Relaxed structures: bilayer FeI2

The layers stand free in vacuum.

One layer alone (FeI2), relaxed in r2SCAN+rVV10:
3
Lattice="3.9991 0 0 -1.9996 3.4634 0 0 0 25.92" pbc="T T F"
I 2 1.154 14.739
Fe 0 0 16.349
I 0 2.309 17.96
